Relaxed crystal structures

LaPtAs (P63/mmc), relaxed in r2SCAN+rVV10:
{"group": "P6_3/mmc", "cell": {"a": 4.364, "c": 16.18}, "sites": [["La", "2a", 0, 0, 0], ["La", "2b", 0, 0, 0.25], ["Pt", "4f", "1/3", "2/3", 0.1291], ["As", "4f", "1/3", "2/3", 0.6212]]}

LaPtAs (P63/mmc), relaxed in r2SCANh:
{"group": "P6_3/mmc", "cell": {"a": 4.351, "c": 16.426}, "sites": [["La", "2a", 0, 0, 0], ["La", "2b", 0, 0, 0.25], ["Pt", "4f", "1/3", "2/3", 0.1295], ["As", "4f", "1/3", "2/3", 0.6209]]}

YPtAs (P63/mmc), relaxed in r2SCANh:
{"group": "P6_3/mmc", "cell": {"a": 4.248, "c": 15.387}, "sites": [["Y", "2a", 0, 0, 0], ["Y", "2b", 0, 0, 0.25], ["Pt", "4f", "1/3", "2/3", 0.1347], ["As", "4f", "1/3", "2/3", 0.6169]]}

LaPdAs (P63/mmc), relaxed in r2SCAN+rVV10:
{"group": "P6_3/mmc", "cell": {"a": 4.393, "c": 7.951}, "sites": [["La", "2a", 0, 0, 0], ["Pd", "2c", "1/3", "2/3", 0.25], ["As", "2d", "1/3", "2/3", 0.75]]}

LaRhAs (I41md), relaxed in r2SCAN+rVV10:
{"group": "I4_1md", "cell": {"a": 4.177, "c": 14.973}, "sites": [["La", "4a", 0, 0, 0], ["Rh", "4a", 0, 0, 0.5842], ["As", "4a", 0, 0, 0.4197]]}

LaScAs (I4/mmm), relaxed in r2SCAN+rVV10:
{"group": "I4/mmm", "cell": {"a": 4.321, "c": 15.989}, "sites": [["La", "4e", 0, 0, 0.3235], ["Sc", "4c", 0, 0.5, 0], ["As", "4e", 0, 0, 0.1199]]}

LaPtAs (I41md), relaxed in r2SCAN+rVV10:
{"group": "I4_1md", "cell": {"a": 4.223, "c": 15.117}, "sites": [["La", "4a", 0, 0, 0], ["Pt", "4a", 0, 0, 0.583], ["As", "4a", 0, 0, 0.4173]]}

LaPtAs (P63/mmc), relaxed in r2SCAN+rVV10:
{"group": "P6_3/mmc", "cell": {"a": 4.357, "c": 8.131}, "sites": [["La", "2a", 0, 0, 0], ["Pt", "2c", "1/3", "2/3", 0.25], ["As", "2d", "1/3", "2/3", 0.75]]}

LaPtAs (P-6m2), relaxed in r2SCAN+rVV10:
{"group": "P-6m2", "cell": {"a": 4.352, "c": 4.075}, "sites": [["La", "1a", 0, 0, 0], ["Pt", "1d", "1/3", "2/3", 0.5], ["As", "1f", "2/3", "1/3", 0.5]]}
